Relaxed crystal structures

NH4F (P63mc), relaxed in r2SCAN+D3:
{"group": "P6_3mc", "cell": {"a": 4.418, "c": 7.128}, "sites": [["F", "2b", "1/3", "2/3", 0], ["N", "2b", "1/3", "2/3", 0.3779], ["H", "2b", "1/3", "2/3", 0.2319], ["H", "6c", 0.4616, 0.5384, 0.4262]]}

HCN (Imm2), relaxed in r2SCAN+D3:
{"group": "Imm2", "cell": {"a": 3.839, "b": 4.669, "c": 4.269}, "sites": [["H", "2a", 0, 0, 0], ["C", "2a", 0, 0, 0.2535], ["N", "2a", 0, 0, 0.5225]]}

NH3F (R-3m), relaxed in r2SCAN+D3:
{"group": "R-3m", "cell": {"a": 4.396, "c": 14.12}, "sites": [["N", "6c", 0, 0, 0.051], ["F", "6c", 0, 0, 0.2421], ["H", "18h", 0.8684, 0.1316, 0.0742]]}

(H3O)NO3 (R3), relaxed in r2SCAN+D3:
{"group": "R3", "cell": {"a": 5.45, "c": 8.419}, "sites": [["N", "3a", 0, 0, 0], ["O", "3a", 0, 0, 0.6219], ["O", "9b", 0.1685, 0.2618, -0.0005], ["H", "9b", 0.4748, 0.3111, 0.9799]]}

(HF)(NF3) (Cmc21), relaxed in r2SCAN+D3:
{"group": "Cmc2_1", "cell": {"a": 6.093, "b": 11.562, "c": 4.197}, "sites": [["N", "4a", 0, 0.6816, 0.983], ["F", "4a", 0, 0.5794, 0.8143], ["F", "8b", 0.1759, 0.6652, 0.1867], ["F", "4a", 0, 0.0547, 0.6564], ["H", "4a", 0, 0.0123, 0.8555]]}

(HF)(NF3) (Cmc21), relaxed in r2SCAN:
{"group": "Cmc2_1", "cell": {"a": 6.205, "b": 11.806, "c": 4.208}, "sites": [["N", "4a", 0, 0.6806, 0.983], ["F", "4a", 0, 0.5795, 0.8197], ["F", "8b", 0.1727, 0.6659, 0.1869], ["F", "4a", 0, 0.0534, 0.6535], ["H", "4a", 0, 0.012, 0.8522]]}

(NF4)(HF2) (I-4m2), relaxed in r2SCAN+D3:
{"group": "I-4m2", "cell": {"a": 4.836, "c": 8.634}, "sites": [["N", "2a", 0, 0, 0], ["H", "2b", 0, 0, 0.5], ["F", "8i", 0.2213, 0, 0.0875], ["F", "4e", 0, 0, 0.3687]]}

(HF)3(NF3) (R3), relaxed in r2SCAN+D3:
{"group": "R3", "cell": {"a": 7.769, "c": 6.436}, "sites": [["N", "3a", 0, 0, 0.45], ["F", "9b", 0.1065, 0.1826, 0.546], ["F", "9b", 0.1154, -0.1052, 0.0096], ["H", "9b", 0.1634, 0.0331, 0.0152]]}

(HF)2(NF3) (Cm), relaxed in r2SCAN+D3:
{"group": "Cm", "cell": {"a": 7.181, "b": 7.589, "c": 4.176, "beta": 110.09}, "sites": [["N", "2a", 0, 0, 0], ["F", "2a", 0.8305, 0, 0.0858], ["F", "4b", 0.9653, 0.1414, 0.7797], ["F", "2a", 0.3423, 0, 0.7479], ["F", "2a", 0.5256, 0, 0.3562], ["H", "2a", 0.4161, 0, 0.9913], ["H", "2a", 0.4531, 0, 0.5147]]}

(HF)3(NF3) (P1), relaxed in r2SCAN+D3:
{"group": "P1", "cell": {"a": 4.785, "b": 5.741, "c": 5.405, "alpha": 71.58, "beta": 90.13, "gamma": 116.33}, "sites": [["N", "1a", 0.327, 0.628, 0.088], ["F", "1a", 0.7288, 1.2949, 0.6902], ["F", "1a", 0.3968, 0.4898, 0.9498], ["F", "1a", 0, 0.4862, 1.1356], ["F", "1a", -0.0122, 0.0085, -0.1737], ["F", "1a", 0.0696, 0.7927, 0.5358], ["F", "1a", 0.3979, 0.5233, 0.333], ["H", "1a", -0.1366, 0.4949, 0.6288], ["H", "1a", 0.0369, -0.1134, 0.6464], ["H", "1a", -0.111, 0.1289, 0.7688]]}

(HF)3(NF3) (P1), relaxed in r2SCAN+D3:
{"group": "P1", "cell": {"a": 4.889, "b": 4.967, "c": 5.409, "alpha": 113.18, "beta": 92.11, "gamma": 101.69}, "sites": [["N", "1a", 0, 0, 0], ["H", "1a", 0.3507, 0.526, 0.0446], ["H", "1a", 0.4557, 0.8211, 0.4278], ["H", "1a", 0.4636, 0.2792, 0.6659], ["F", "1a", 0.3173, 0.4841, 0.8525], ["F", "1a", 0.3939, 0.6028, 0.3318], ["F", "1a", 0.5617, 0.144, 0.5391], ["F", "1a", 0.8065, 0.176, 0.0628], ["F", "1a", 0.8929, 0.7962, 0.739], ["F", "1a", 0.928, 0.8266, 0.1461]]}

(HF)3(NF3) (P21), relaxed in r2SCAN+D3:
{"group": "P2_1", "cell": {"a": 7.921, "b": 4.147, "c": 7.096, "beta": 91.08}, "sites": [["N", "2a", 0.2217, 0.87, 0.6834], ["F", "2a", 0.2698, 0.7527, 0.5111], ["F", "2a", 0.0797, 0.0476, 0.6343], ["F", "2a", 0.3395, 0.1118, 0.7149], ["F", "2a", 0.0637, 0.0615, 0.0555], ["F", "2a", 0.4398, 0.064, 0.1364], ["F", "2a", 0.2796, 0.5622, 1.1341], ["H", "2a", 0.0133, 0.2624, 0.0114], ["H", "2a", 0.3756, 0.2641, 0.1335], ["H", "2a", 0.3419, 0.7639, 1.1328]]}

(HF)3(NF3) (R-3), relaxed in r2SCAN+D3:
{"group": "R-3", "cell": {"a": 9.606, "c": 8.544}, "sites": [["N", "6c", 0, 0, 0.2651], ["F", "18f", 0.1008, 0.145, 0.3364], ["F", "18f", 0.215, -0.0566, -0.0247], ["H", "18f", 0.2489, 0.1057, 0.0054]]}
